Relaxed structures from a DFT study of Co at the coincidence interface of Ru(0001) with two sheets of graphene

They can include metastable forms and reference structures, such as a clean host or a free molecule. Learned potentials proposed many of the starting structures, and made any amorphous part.

A periodic cell (C64CoRu90, net moment 1.7 μB), relaxed in r2SCAN+rVV10 with the first 45 atoms held:
155
Lattice="9.4387 2.3355 0 -6.7419 7.0064 0 -5.3935 1.557 21.6788" pbc="T T T"
C 0.652 2.34 15.32
C -6.762 7.011 15.32
C -4.403 7.597 15.32
C -5.752 7.985 15.275
C -1.706 1.754 15.358
C -3.054 2.145 15.386
C -0.696 2.728 15.373
C 3.01 2.925 15.358
C 1.661 3.314 15.373
C -3.391 3.509 15.397
C 5.372 3.507 15.397
C -4.739 3.899 15.386
C 4.023 3.898 15.386
C -5.076 5.262 15.358
C 3.686 5.261 15.397
C -6.424 5.65 15.373
C -4.065 6.236 15.373
C -8.11 7.398 15.373
C -3.393 8.57 15.373
C -1.033 4.089 15.487
C -2.381 4.481 15.474
C 1.326 4.673 15.488
C 2.339 5.649 15.474
C -2.72 5.847 15.488
C 2.005 7.013 15.487
C -2.046 8.182 15.487
C 0.319 8.764 15.488
C -1.033 9.153 15.474
C -0.021 5.062 15.56
C -0.358 6.428 15.624
C -1.71 6.819 15.56
C 0.657 7.403 15.56
Ru -3.054 1.765 18.671
Ru -7.096 4.091 18.667
Ru -4.411 4.089 18.671
Ru -1.71 4.089 18.667
Ru 1.001 4.087 18.668
Ru 3.694 4.088 18.671
Ru -8.449 6.44 18.668
Ru -5.756 6.429 18.675
Ru -3.065 6.421 18.668
Ru -0.358 6.428 18.653
Ru -7.097 8.766 18.675
Ru -4.402 8.759 18.675
Ru -1.707 8.768 18.667
Ru -0.356 0.202 1.163
Ru -1.706 2.538 1.172
Ru 0.992 2.537 1.165
Ru 3.689 2.538 1.167
Ru 6.384 2.539 1.161
Ru -3.053 4.872 1.161
Ru -0.358 4.873 1.164
Ru 2.342 4.873 1.163
Ru 5.038 4.872 1.156
Ru -4.401 7.209 1.167
Ru -1.704 7.209 1.166
Ru 0.992 7.207 1.166
Ru 3.69 7.207 1.167
Ru 0.994 0.981 3.306
Ru -3.054 3.316 3.297
Ru -0.355 3.317 3.296
Ru 2.344 3.318 3.295
Ru 5.038 3.317 3.303
Ru 7.734 3.314 3.294
Ru -4.401 5.652 3.293
Ru -1.704 5.652 3.301
Ru 0.995 5.653 3.297
Ru 3.689 5.651 3.298
Ru -3.052 7.989 3.3
Ru -0.356 7.986 3.295
Ru 2.344 7.985 3.296
Ru -1.706 2.537 5.426
Ru 0.998 2.539 5.424
Ru 3.689 2.542 5.439
Ru 6.385 2.536 5.425
Ru -3.055 4.875 5.423
Ru -0.354 4.878 5.422
Ru 2.346 4.872 5.437
Ru 5.036 4.872 5.425
Ru -7.095 7.206 5.421
Ru -4.4 7.205 5.431
Ru -1.703 7.21 5.432
Ru 0.996 7.209 5.433
Ru 3.693 7.206 5.441
Ru -1.703 0.987 7.534
Ru -3.035 3.314 7.535
Ru -0.367 3.311 7.524
Ru -5.753 7.988 7.545
Ru 2.335 3.311 7.563
Ru 5.045 3.308 7.566
Ru -1.704 5.649 7.578
Ru 0.999 5.645 7.57
Ru -4.398 5.651 7.562
Ru 3.693 5.659 7.569
Ru -3.048 7.991 7.56
Ru -0.351 7.987 7.578
Ru 2.343 7.979 7.56
Co -1.698 2.538 9.507
Ru 0.933 2.533 9.616
Ru -0.373 4.848 9.578
Ru 2.352 4.844 9.617
Ru -3.04 4.859 9.616
Ru 5.075 4.873 9.584
Ru -7.108 7.199 9.593
Ru -4.395 7.227 9.597
Ru -1.684 7.214 9.591
Ru 0.993 7.176 9.59
Ru -0.321 9.573 9.619
Ru 3.713 2.534 9.654
Ru -5.747 4.864 9.667
C -4.455 2.547 11.832
C 2.954 2.934 11.813
C -5.136 5.262 11.847
C -5.482 6.629 11.811
C -4.446 7.586 11.838
C -4.811 8.968 11.807
C 0.584 2.374 11.92
C 5.319 3.506 11.914
C -6.175 4.309 11.917
C 2.587 4.318 11.903
C 3.612 5.274 11.857
C -6.856 7.018 11.867
C -2.44 9.524 11.912
C -3.433 3.521 12.031
C -3.76 4.881 12.007
C -9.523 7.787 12.048
C -7.175 8.392 11.976
C -1.767 1.773 12.115
C -2.096 3.128 12.219
C 0.255 3.729 12.232
C 1.259 4.699 12.249
C -7.857 6.044 12.17
C 1.917 7.025 12.197
C -3.11 7.202 12.182
C -2.106 8.168 12.222
C -2.771 5.849 12.305
C 0.242 8.761 12.268
C -1.089 4.103 12.375
C 0.927 6.052 12.432
C -0.766 7.795 12.436
C -1.433 5.462 12.507
C -0.422 6.437 12.566
Ru -4.402 2.536 20.717
Ru -1.707 2.539 20.713
Ru -5.754 4.869 20.712
Ru -3.054 4.87 20.709
Ru -0.358 4.873 20.707
Ru 2.34 4.873 20.71
Ru -9.798 7.208 20.71
Ru -7.102 7.207 20.714
Ru -4.401 7.205 20.713
Ru -1.705 7.206 20.706
Ru 0.99 7.206 20.704
Ru -5.75 9.544 20.712
Ru -3.051 9.54 20.713

A periodic cell (C64CoRu90, net moment 1.6 μB), relaxed in r2SCAN+rVV10 with the first 45 atoms held:
155
Lattice="9.4387 2.3355 0 -6.7419 7.0064 0 -5.3935 1.557 21.6788" pbc="T T T"
C 0.652 2.34 15.32
C -6.762 7.011 15.32
C -4.403 7.597 15.32
C -5.752 7.985 15.275
C -1.706 1.754 15.358
C -3.054 2.145 15.386
C -0.696 2.728 15.373
C 3.01 2.925 15.358
C 1.661 3.314 15.373
C -3.391 3.509 15.397
C 5.372 3.507 15.397
C -4.739 3.899 15.386
C 4.023 3.898 15.386
C -5.076 5.262 15.358
C 3.686 5.261 15.397
C -6.424 5.65 15.373
C -4.065 6.236 15.373
C -8.11 7.398 15.373
C -3.393 8.57 15.373
C -1.033 4.089 15.487
C -2.381 4.481 15.474
C 1.326 4.673 15.488
C 2.339 5.649 15.474
C -2.72 5.847 15.488
C 2.005 7.013 15.487
C -2.046 8.182 15.487
C 0.319 8.764 15.488
C -1.033 9.153 15.474
C -0.021 5.062 15.56
C -0.358 6.428 15.624
C -1.71 6.819 15.56
C 0.657 7.403 15.56
Ru -3.054 1.765 18.671
Ru -7.096 4.091 18.667
Ru -4.411 4.089 18.671
Ru -1.71 4.089 18.667
Ru 1.001 4.087 18.668
Ru 3.694 4.088 18.671
Ru -8.449 6.44 18.668
Ru -5.756 6.429 18.675
Ru -3.065 6.421 18.668
Ru -0.358 6.428 18.653
Ru -7.097 8.766 18.675
Ru -4.402 8.759 18.675
Ru -1.707 8.768 18.667
Ru -0.358 0.203 1.167
Ru -1.708 2.541 1.172
Ru 0.989 2.539 1.167
Ru 3.688 2.54 1.167
Ru 6.384 2.54 1.164
Ru -3.054 4.874 1.165
Ru -0.359 4.875 1.167
Ru 2.34 4.876 1.164
Ru 5.037 4.875 1.159
Ru -4.401 7.209 1.172
Ru -1.705 7.211 1.166
Ru 0.99 7.208 1.171
Ru 3.689 7.209 1.167
Ru 0.991 0.984 3.303
Ru -3.056 3.32 3.303
Ru -0.357 3.32 3.302
Ru 2.34 3.319 3.293
Ru 5.037 3.321 3.298
Ru 7.731 3.318 3.295
Ru -4.399 5.651 3.3
Ru -1.705 5.653 3.305
Ru 0.991 5.652 3.301
Ru 3.689 5.654 3.3
Ru -3.052 7.991 3.302
Ru -0.361 7.99 3.301
Ru 2.342 7.989 3.298
Ru -1.712 2.534 5.436
Ru 0.996 2.544 5.427
Ru 3.694 2.548 5.434
Ru 6.382 2.546 5.43
Ru -3.039 4.885 5.436
Ru -0.372 4.883 5.428
Ru 2.344 4.867 5.431
Ru 5.033 4.88 5.434
Ru -7.102 7.214 5.424
Ru -4.407 7.21 5.431
Ru -1.706 7.194 5.427
Ru 0.999 7.217 5.428
Ru 3.693 7.207 5.433
Ru -0.374 3.323 7.548
Co -1.712 5.651 7.546
Ru -5.761 8.003 7.538
Ru -3.05 7.989 7.545
Ru -1.709 0.97 7.562
Ru -3.037 3.337 7.566
Ru 2.342 3.309 7.565
Ru 5.04 3.318 7.565
Ru -4.388 5.656 7.561
Ru 0.986 5.653 7.555
Ru 3.669 5.66 7.563
Ru -0.36 7.981 7.556
Ru 2.358 7.988 7.553
Ru -0.386 4.903 9.527
Ru -1.696 7.18 9.53
Ru 0.954 2.548 9.603
Ru -5.753 4.861 9.647
Ru -3.04 4.916 9.625
Ru 2.324 4.851 9.621
Ru 5.033 4.881 9.573
Ru -7.089 7.188 9.605
Ru -4.39 7.241 9.589
Ru 0.99 7.198 9.565
Ru -0.344 9.54 9.62
Ru 3.707 2.537 9.652
Ru -1.717 2.551 9.65
C -4.41 2.517 11.794
C -5.088 5.238 11.85
C -5.423 6.603 11.823
C -4.386 7.561 11.848
C -7.106 8.359 11.835
C -4.744 8.941 11.833
C -1.715 1.743 11.861
C 0.651 2.353 11.866
C 3.012 2.908 11.869
C -3.382 3.5 11.868
C 5.368 3.472 11.899
C -3.704 4.864 11.912
C 3.663 5.249 11.897
C -6.796 6.983 11.856
C -9.473 7.741 11.946
C -2.024 3.115 11.959
C -6.119 4.282 11.967
C 2.645 4.291 11.96
C -2.386 9.498 11.978
C 0.316 3.699 12.225
C -7.799 6.017 12.195
C -3.05 7.176 12.196
C -1.023 4.081 12.278
C 1.318 4.669 12.296
C -2.709 5.821 12.251
C 1.979 7 12.263
C -2.05 8.144 12.274
C 0.299 8.735 12.274
C -1.372 5.431 12.464
C 0.986 6.024 12.478
C -0.707 7.771 12.473
C -0.365 6.409 12.584
Ru -4.402 2.536 20.718
Ru -1.708 2.54 20.713
Ru -5.755 4.87 20.712
Ru -3.055 4.871 20.711
Ru -0.358 4.874 20.707
Ru 2.34 4.874 20.712
Ru -9.797 7.209 20.71
Ru -7.103 7.207 20.715
Ru -4.402 7.206 20.712
Ru -1.705 7.207 20.707
Ru 0.989 7.207 20.706
Ru -5.75 9.545 20.712
Ru -3.052 9.542 20.715

A slab (C64CoRu90, net moment 1.8 μB), relaxed in r2SCAN+rVV10 with the first 45 atoms held:
155
Lattice="9.4387 2.3355 0 -6.7419 7.0064 0 0 0 32.23" pbc="T T F"
C 0.99 0.979 9.718
C 2.339 0.591 9.763
C 3.349 1.564 9.815
C 0.652 2.34 9.763
C 9.419 2.34 9.763
C -0.696 2.728 9.815
C 8.071 2.727 9.815
C 3.01 2.925 9.8
C 1.661 3.314 9.815
C 5.372 3.507 9.839
C 4.023 3.898 9.829
C 7.733 4.089 9.8
C 6.385 4.48 9.829
C 3.686 5.261 9.839
C 6.048 5.844 9.839
C -4.065 6.236 9.815
C 4.7 6.234 9.829
C 4.363 7.597 9.8
C 3.015 7.985 9.815
C 4.696 1.176 9.93
C 7.061 1.758 9.931
C 5.709 2.147 9.916
C -1.033 4.089 9.93
C -2.381 4.481 9.916
C 1.326 4.673 9.931
C 2.339 5.649 9.916
C -2.72 5.847 9.931
C 2.005 7.013 9.93
C -0.021 5.062 10.002
C -1.71 6.819 10.002
C 0.657 7.403 10.002
C -0.358 6.428 10.066
Ru -0.355 1.76 13.117
Ru 2.34 1.753 13.117
Ru 5.035 1.762 13.11
Ru -1.71 4.089 13.11
Ru 1.001 4.087 13.111
Ru 3.694 4.088 13.114
Ru 6.385 4.1 13.114
Ru -5.756 6.429 13.117
Ru -3.065 6.421 13.111
Ru -0.358 6.428 13.096
Ru 2.343 6.426 13.11
Ru 5.028 6.424 13.114
Ru 0.99 8.775 13.111
C -0.363 1.348 6.478
C 1.997 1.931 6.478
C 0.649 2.321 6.479
C 4.357 2.515 6.498
C 3.008 2.904 6.489
C -2.048 3.099 6.498
C 6.716 3.099 6.498
C 5.368 3.488 6.499
C 0.312 3.683 6.499
C -1.037 4.072 6.508
C 7.728 4.072 6.489
C 2.671 4.267 6.498
C 1.323 4.656 6.508
C -3.733 4.851 6.498
C 5.031 4.851 6.496
C 3.683 5.24 6.499
C -1.374 5.434 6.521
C -2.722 5.824 6.509
C 6.042 5.824 6.499
C 0.986 6.018 6.521
C -0.362 6.407 6.529
C -5.419 6.602 6.478
C 3.345 6.602 6.498
C 1.997 6.992 6.509
C -3.059 7.186 6.5
C -4.408 7.575 6.479
C 4.357 7.575 6.489
C -0.7 7.77 6.522
C -2.048 8.159 6.509
C 1.66 8.354 6.5
C 0.312 8.743 6.509
C 2.671 9.327 6.479
Ru -1.707 2.537 15.159
Ru 0.993 2.536 15.156
Ru 3.691 2.535 15.159
Ru 6.383 2.536 15.158
Ru 9.08 2.535 15.154
Ru -3.055 4.869 15.157
Ru -0.357 4.872 15.151
Ru 2.341 4.87 15.157
Ru 5.036 4.87 15.164
Ru -4.403 7.203 15.154
Ru -1.704 7.205 15.151
Ru 0.99 7.205 15.152
Ru 3.686 7.205 15.156
Ru -0.358 1.756 17.287
Ru 2.338 1.756 17.287
Ru 5.036 1.754 17.287
Ru -1.706 4.093 17.288
Ru 0.989 4.092 17.287
Ru 3.686 4.091 17.29
Ru 6.384 4.092 17.29
Ru -5.752 6.427 17.295
Ru -3.054 6.427 17.285
Ru -0.358 6.427 17.285
Ru 2.336 6.428 17.285
Ru 5.035 6.428 17.288
Ru 0.99 8.761 17.285
Ru -1.708 2.534 19.421
Ru 0.99 2.534 19.427
Ru 3.688 2.534 19.421
Ru 6.382 2.534 19.422
Ru 9.08 2.533 19.42
Ru -3.055 4.869 19.427
Ru -0.359 4.869 19.422
Ru 2.338 4.867 19.421
Ru 5.035 4.868 19.422
Ru -4.404 7.204 19.421
Ru -1.706 7.205 19.421
Ru 0.989 7.204 19.428
Ru 3.687 7.205 19.421
Ru -0.36 1.756 21.556
Ru 2.34 1.756 21.556
Ru 5.036 1.756 21.562
Ru -1.708 4.091 21.56
Ru 0.991 4.09 21.56
Ru 3.686 4.091 21.562
Ru 6.383 4.093 21.562
Ru -5.752 6.427 21.561
Ru -3.055 6.429 21.555
Ru -0.358 6.429 21.56
Ru 2.339 6.426 21.555
Ru 5.034 6.426 21.556
Ru 0.989 8.763 21.556
Ru -1.706 2.535 23.695
Ru 0.99 2.535 23.686
Ru 3.692 2.53 23.694
Ru 6.387 2.541 23.694
Ru 9.091 2.528 23.671
Ru -3.054 4.871 23.686
Ru -0.358 4.87 23.687
Ru 2.339 4.869 23.694
Ru 5.029 4.87 23.694
Ru -4.413 7.2 23.672
Ru -1.705 7.205 23.695
Ru 0.99 7.205 23.686
Ru 3.687 7.218 23.671
Ru -0.358 1.746 25.726
Ru 2.338 1.752 25.726
Ru 5.061 1.763 25.735
Ru -1.694 4.079 25.736
Ru 0.995 4.11 25.735
Ru 3.679 4.068 25.735
Ru 6.366 4.114 25.735
Co -5.75 6.428 25.701
Ru -3.061 6.435 25.727
Ru -0.375 6.423 25.736
Ru 2.345 6.431 25.725
Ru 5.03 6.437 25.725
Ru 0.997 8.764 25.725

A slab (C64CoRu90, net moment 2.3 μB), relaxed in r2SCAN+rVV10 with the first 45 atoms held:
155
Lattice="9.4387 2.3355 0 -6.7419 7.0064 0 0 0 32.23" pbc="T T F"
C 0.99 0.979 9.718
C 2.339 0.591 9.763
C 3.349 1.564 9.815
C 0.652 2.34 9.763
C 9.419 2.34 9.763
C -0.696 2.728 9.815
C 8.071 2.727 9.815
C 3.01 2.925 9.8
C 1.661 3.314 9.815
C 5.372 3.507 9.839
C 4.023 3.898 9.829
C 7.733 4.089 9.8
C 6.385 4.48 9.829
C 3.686 5.261 9.839
C 6.048 5.844 9.839
C -4.065 6.236 9.815
C 4.7 6.234 9.829
C 4.363 7.597 9.8
C 3.015 7.985 9.815
C 4.696 1.176 9.93
C 7.061 1.758 9.931
C 5.709 2.147 9.916
C -1.033 4.089 9.93
C -2.381 4.481 9.916
C 1.326 4.673 9.931
C 2.339 5.649 9.916
C -2.72 5.847 9.931
C 2.005 7.013 9.93
C -0.021 5.062 10.002
C -1.71 6.819 10.002
C 0.657 7.403 10.002
C -0.358 6.428 10.066
Ru -0.355 1.76 13.117
Ru 2.34 1.753 13.117
Ru 5.035 1.762 13.11
Ru -1.71 4.089 13.11
Ru 1.001 4.087 13.111
Ru 3.694 4.088 13.114
Ru 6.385 4.1 13.114
Ru -5.756 6.429 13.117
Ru -3.065 6.421 13.111
Ru -0.358 6.428 13.096
Ru 2.343 6.426 13.11
Ru 5.028 6.424 13.114
Ru 0.99 8.775 13.111
C 2.297 0.588 6.489
C 4.657 1.172 6.52
C -0.4 1.367 6.489
C 7.017 1.756 6.521
C 1.96 1.951 6.488
C 0.612 2.34 6.49
C 9.376 2.34 6.49
C 4.32 2.535 6.509
C 2.971 2.924 6.5
C -2.085 3.118 6.509
C 6.68 3.118 6.51
C 5.331 3.508 6.51
C 0.275 3.702 6.511
C -1.074 4.091 6.521
C 7.691 4.091 6.5
C 2.634 4.286 6.51
C 1.286 4.675 6.521
C -3.771 4.87 6.509
C 4.994 4.87 6.507
C 3.646 5.259 6.511
C -1.411 5.454 6.534
C -2.759 5.843 6.52
C 6.005 5.843 6.51
C 0.949 6.038 6.535
C -0.399 6.427 6.541
C -5.456 6.622 6.488
C 3.308 6.622 6.51
C 1.96 7.011 6.522
C -3.096 7.205 6.51
C 4.32 7.595 6.5
C -0.737 7.789 6.534
C 1.623 8.373 6.512
Ru -0.357 4.873 15.149
Ru 0.989 7.205 15.149
Ru -1.706 2.537 15.159
Ru 0.993 2.536 15.154
Ru 3.69 2.534 15.157
Ru 6.384 2.536 15.157
Ru 9.079 2.535 15.157
Ru -3.056 4.869 15.158
Ru 2.341 4.87 15.16
Ru 5.036 4.871 15.161
Ru -4.402 7.205 15.158
Ru -1.704 7.203 15.152
Ru 3.686 7.203 15.157
Ru -0.357 1.757 17.288
Ru 2.339 1.757 17.294
Ru 5.035 1.754 17.286
Ru -1.706 4.093 17.287
Ru 0.989 4.092 17.286
Ru 3.687 4.091 17.29
Ru 6.384 4.092 17.289
Ru -5.752 6.427 17.288
Ru -3.054 6.427 17.287
Ru -0.357 6.426 17.289
Ru 2.336 6.427 17.287
Ru 5.034 6.427 17.295
Ru 0.989 8.76 17.286
Ru -1.707 2.534 19.42
Ru 0.989 2.536 19.423
Ru 3.688 2.535 19.423
Ru 6.384 2.533 19.42
Ru 9.081 2.534 19.419
Ru -3.055 4.869 19.422
Ru -0.357 4.868 19.423
Ru 2.338 4.869 19.429
Ru 5.034 4.867 19.424
Ru -4.404 7.204 19.421
Ru -1.706 7.205 19.422
Ru 0.992 7.204 19.424
Ru 3.684 7.204 19.423
Ru -0.363 1.759 21.558
Ru 2.338 1.753 21.559
Ru 5.036 1.758 21.555
Ru -1.705 4.09 21.555
Ru 1.004 4.1 21.556
Ru 3.672 4.1 21.556
Ru 6.384 4.086 21.558
Ru -5.754 6.427 21.555
Ru -3.055 6.427 21.553
Ru -0.361 6.43 21.56
Ru 2.339 6.41 21.556
Ru 5.039 6.428 21.56
Ru 0.995 8.765 21.558
Ru -1.718 2.535 23.691
Ru 0.996 2.544 23.683
Ru 3.681 2.546 23.682
Ru 6.391 2.524 23.691
Ru 9.088 2.546 23.691
Ru -3.036 4.873 23.687
Ru -0.344 4.871 23.682
Co 2.34 4.87 23.668
Ru 5.026 4.87 23.683
Ru -4.409 7.189 23.686
Ru -1.717 7.219 23.687
Ru 0.997 7.197 23.683
Ru 3.682 7.194 23.682
Ru 2.339 1.742 25.714
Ru -0.36 1.777 25.731
Ru 5.026 1.769 25.732
Ru -1.69 4.095 25.732
Ru 1.008 4.101 25.708
Ru 3.672 4.103 25.708
Ru 6.368 4.082 25.731
Ru -5.757 6.414 25.732
Ru -3.055 6.428 25.737
Ru -0.371 6.436 25.714
Ru 2.339 6.41 25.709
Ru 5.048 6.436 25.714
Ru 1.008 8.756 25.731

A slab (C64CoRu91, net moment 2.7 μB), relaxed in r2SCAN+rVV10 with the first 45 atoms held:
156
Lattice="9.4387 2.3355 0 -6.7419 7.0064 0 0 0 32.23" pbc="T T F"
C 0.99 0.979 9.718
C 2.339 0.591 9.763
C 3.349 1.564 9.815
C 0.652 2.34 9.763
C 9.419 2.34 9.763
C -0.696 2.728 9.815
C 8.071 2.727 9.815
C 3.01 2.925 9.8
C 1.661 3.314 9.815
C 5.372 3.507 9.839
C 4.023 3.898 9.829
C 7.733 4.089 9.8
C 6.385 4.48 9.829
C 3.686 5.261 9.839
C 6.048 5.844 9.839
C -4.065 6.236 9.815
C 4.7 6.234 9.829
C 4.363 7.597 9.8
C 3.015 7.985 9.815
C 4.696 1.176 9.93
C 7.061 1.758 9.931
C 5.709 2.147 9.916
C -1.033 4.089 9.93
C -2.381 4.481 9.916
C 1.326 4.673 9.931
C 2.339 5.649 9.916
C -2.72 5.847 9.931
C 2.005 7.013 9.93
C -0.021 5.062 10.002
C -1.71 6.819 10.002
C 0.657 7.403 10.002
C -0.358 6.428 10.066
Ru -0.355 1.76 13.117
Ru 2.34 1.753 13.117
Ru 5.035 1.762 13.11
Ru -1.71 4.089 13.11
Ru 1.001 4.087 13.111
Ru 3.694 4.088 13.114
Ru 6.385 4.1 13.114
Ru -5.756 6.429 13.117
Ru -3.065 6.421 13.111
Ru -0.358 6.428 13.096
Ru 2.343 6.426 13.11
Ru 5.028 6.424 13.114
Ru 0.99 8.775 13.111
Co -4.051 6.258 4.758
C -0.032 0.038 6.498
C 2.337 0.625 6.495
C 4.706 1.21 6.531
C -0.361 1.397 6.492
C -1.707 1.785 6.505
C 7.058 1.787 6.525
C 1.999 1.991 6.486
C 0.653 2.372 6.488
C 4.363 2.566 6.514
C 3.012 2.955 6.499
C -2.043 3.146 6.514
C 6.721 3.148 6.515
C -3.389 3.526 6.52
C 5.373 3.537 6.515
C 0.316 3.732 6.507
C -1.031 4.121 6.52
C 2.675 4.316 6.505
C 1.327 4.705 6.515
C -3.727 4.89 6.527
C 5.036 4.897 6.512
C -5.082 5.285 6.508
C 3.686 5.288 6.51
C -1.359 5.481 6.534
C -2.711 5.871 6.529
C 0.99 6.067 6.53
C -0.356 6.457 6.541
C 3.342 6.644 6.508
C -5.425 6.654 6.506
C 2 7.04 6.519
C -3.048 7.242 6.53
C -0.693 7.821 6.539
C 1.662 8.404 6.515
Ru -1.706 2.537 15.158
Ru 0.993 2.536 15.156
Ru 3.69 2.534 15.158
Ru 6.384 2.536 15.157
Ru 9.079 2.535 15.156
Ru -3.055 4.869 15.157
Ru -0.357 4.872 15.151
Ru 2.341 4.87 15.157
Ru 5.036 4.87 15.163
Ru -4.402 7.203 15.156
Ru -1.704 7.204 15.151
Ru 0.989 7.205 15.151
Ru 3.686 7.204 15.159
Ru -0.358 1.757 17.289
Ru 2.339 1.756 17.289
Ru 5.036 1.754 17.287
Ru -1.706 4.093 17.287
Ru 0.989 4.093 17.287
Ru 3.686 4.091 17.29
Ru 6.384 4.091 17.29
Ru -5.752 6.427 17.289
Ru -3.054 6.427 17.287
Ru -0.358 6.427 17.284
Ru 2.337 6.427 17.288
Ru 5.035 6.428 17.29
Ru 0.989 8.761 17.287
Ru -1.707 2.534 19.422
Ru 0.99 2.534 19.422
Ru 3.687 2.533 19.422
Ru 6.384 2.533 19.422
Ru 9.08 2.533 19.422
Ru -3.055 4.869 19.422
Ru -0.358 4.869 19.422
Ru 2.338 4.869 19.422
Ru 5.035 4.869 19.423
Ru -4.403 7.204 19.422
Ru -1.706 7.204 19.422
Ru 0.99 7.204 19.422
Ru 3.686 7.204 19.422
Ru -0.358 1.756 21.559
Ru 2.338 1.756 21.559
Ru 5.035 1.756 21.559
Ru -1.706 4.092 21.559
Ru 0.99 4.091 21.559
Ru 3.687 4.091 21.559
Ru 6.384 4.092 21.559
Ru -5.752 6.427 21.559
Ru -3.055 6.427 21.559
Ru -0.358 6.427 21.559
Ru 2.338 6.427 21.559
Ru 5.035 6.427 21.559
Ru 0.99 8.763 21.559
Ru -1.705 2.535 23.69
Ru 0.991 2.535 23.69
Ru 3.688 2.535 23.69
Ru 6.385 2.534 23.69
Ru 9.082 2.535 23.69
Ru -3.054 4.87 23.69
Ru -0.357 4.87 23.69
Ru 2.34 4.87 23.69
Ru 5.036 4.87 23.69
Ru -4.402 7.205 23.69
Ru -1.705 7.205 23.69
Ru 0.991 7.205 23.69
Ru 3.688 7.206 23.69
Ru -0.358 1.757 25.734
Ru 2.339 1.757 25.734
Ru 5.036 1.757 25.734
Ru -1.706 4.093 25.734
Ru 0.991 4.093 25.734
Ru 3.688 4.093 25.734
Ru 6.384 4.093 25.734
Ru -5.751 6.428 25.734
Ru -3.054 6.428 25.734
Ru -0.358 6.428 25.734
Ru 2.339 6.428 25.734
Ru 5.036 6.428 25.734
Ru 0.991 8.764 25.734

A slab (C64Ru91), relaxed in r2SCAN+rVV10 with the first 45 atoms held:
155
Lattice="9.4387 2.3355 0 -6.7419 7.0064 0 0 0 32.23" pbc="T T F"
C 0.99 0.979 9.718
C 2.339 0.591 9.763
C 3.349 1.564 9.815
C 0.652 2.34 9.763
C 9.419 2.34 9.763
C -0.696 2.728 9.815
C 8.071 2.727 9.815
C 3.01 2.925 9.8
C 1.661 3.314 9.815
C 5.372 3.507 9.839
C 4.023 3.898 9.829
C 7.733 4.089 9.8
C 6.385 4.48 9.829
C 3.686 5.261 9.839
C 6.048 5.844 9.839
C -4.065 6.236 9.815
C 4.7 6.234 9.829
C 4.363 7.597 9.8
C 3.015 7.985 9.815
C 4.696 1.176 9.93
C 7.061 1.758 9.931
C 5.709 2.147 9.916
C -1.033 4.089 9.93
C -2.381 4.481 9.916
C 1.326 4.673 9.931
C 2.339 5.649 9.916
C -2.72 5.847 9.931
C 2.005 7.013 9.93
C -0.021 5.062 10.002
C -1.71 6.819 10.002
C 0.657 7.403 10.002
C -0.358 6.428 10.066
Ru -0.355 1.76 13.117
Ru 2.34 1.753 13.117
Ru 5.035 1.762 13.11
Ru -1.71 4.089 13.11
Ru 1.001 4.087 13.111
Ru 3.694 4.088 13.114
Ru 6.385 4.1 13.114
Ru -5.756 6.429 13.117
Ru -3.065 6.421 13.111
Ru -0.358 6.428 13.096
Ru 2.343 6.426 13.11
Ru 5.028 6.424 13.114
Ru 0.99 8.775 13.111
C -0.254 1.292 6.476
C -1.602 1.681 6.488
C 2.105 1.876 6.477
C 0.757 2.265 6.477
C 4.465 2.46 6.499
C 3.117 2.849 6.488
C -1.94 3.044 6.497
C 6.825 3.044 6.498
C -3.288 3.433 6.499
C 5.476 3.433 6.499
C 0.42 3.628 6.497
C -0.928 4.017 6.507
C 2.78 4.212 6.495
C 1.431 4.601 6.505
C -3.625 4.795 6.498
C 5.139 4.795 6.495
C -4.974 5.185 6.489
C 3.791 5.184 6.497
C -1.265 5.379 6.521
C -2.614 5.768 6.511
C 1.094 5.963 6.518
C -0.254 6.352 6.528
C -5.311 6.547 6.478
C 3.454 6.547 6.495
C -6.659 6.936 6.478
C 2.106 6.936 6.506
C -2.951 7.131 6.502
C -4.299 7.52 6.48
C -0.591 7.715 6.522
C -1.94 8.104 6.511
C 1.768 8.299 6.498
C 0.42 8.688 6.509
Ru -1.706 2.537 15.158
Ru 0.993 2.536 15.156
Ru 3.69 2.534 15.158
Ru 6.384 2.536 15.157
Ru 9.079 2.535 15.156
Ru -3.055 4.869 15.157
Ru -0.357 4.872 15.151
Ru 2.341 4.87 15.157
Ru 5.036 4.87 15.163
Ru -4.402 7.203 15.156
Ru -1.704 7.204 15.151
Ru 0.989 7.205 15.151
Ru 3.686 7.204 15.158
Ru -0.358 1.757 17.289
Ru 2.339 1.756 17.288
Ru 5.036 1.754 17.287
Ru -1.706 4.093 17.287
Ru 0.989 4.093 17.287
Ru 3.686 4.091 17.29
Ru 6.384 4.091 17.29
Ru -5.752 6.427 17.289
Ru -3.054 6.427 17.287
Ru -0.358 6.427 17.284
Ru 2.337 6.427 17.287
Ru 5.035 6.428 17.29
Ru 0.989 8.761 17.287
Ru -1.707 2.534 19.422
Ru 0.99 2.534 19.421
Ru 3.687 2.533 19.422
Ru 6.384 2.533 19.422
Ru 9.08 2.533 19.421
Ru -3.055 4.869 19.422
Ru -0.358 4.869 19.422
Ru 2.338 4.869 19.422
Ru 5.035 4.869 19.423
Ru -4.403 7.204 19.421
Ru -1.706 7.204 19.422
Ru 0.99 7.204 19.422
Ru 3.686 7.204 19.422
Ru -0.358 1.756 21.559
Ru 2.338 1.756 21.559
Ru 5.035 1.756 21.559
Ru -1.706 4.092 21.559
Ru 0.99 4.092 21.559
Ru 3.687 4.091 21.559
Ru 6.384 4.092 21.559
Ru -5.752 6.427 21.559
Ru -3.055 6.427 21.559
Ru -0.358 6.427 21.559
Ru 2.338 6.427 21.559
Ru 5.035 6.427 21.559
Ru 0.99 8.763 21.559
Ru -1.705 2.535 23.689
Ru 0.991 2.535 23.689
Ru 3.688 2.535 23.689
Ru 6.385 2.535 23.689
Ru 9.081 2.535 23.689
Ru -3.054 4.87 23.689
Ru -0.357 4.87 23.689
Ru 2.34 4.87 23.689
Ru 5.036 4.87 23.689
Ru -4.402 7.206 23.689
Ru -1.705 7.205 23.689
Ru 0.991 7.206 23.69
Ru 3.688 7.206 23.689
Ru -0.358 1.757 25.734
Ru 2.339 1.757 25.734
Ru 5.036 1.758 25.734
Ru -1.706 4.093 25.734
Ru 0.991 4.093 25.734
Ru 3.688 4.093 25.734
Ru 6.384 4.093 25.734
Ru -5.751 6.428 25.734
Ru -3.055 6.428 25.734
Ru -0.358 6.428 25.734
Ru 2.339 6.429 25.734
Ru 5.036 6.428 25.733
Ru 0.991 8.764 25.734
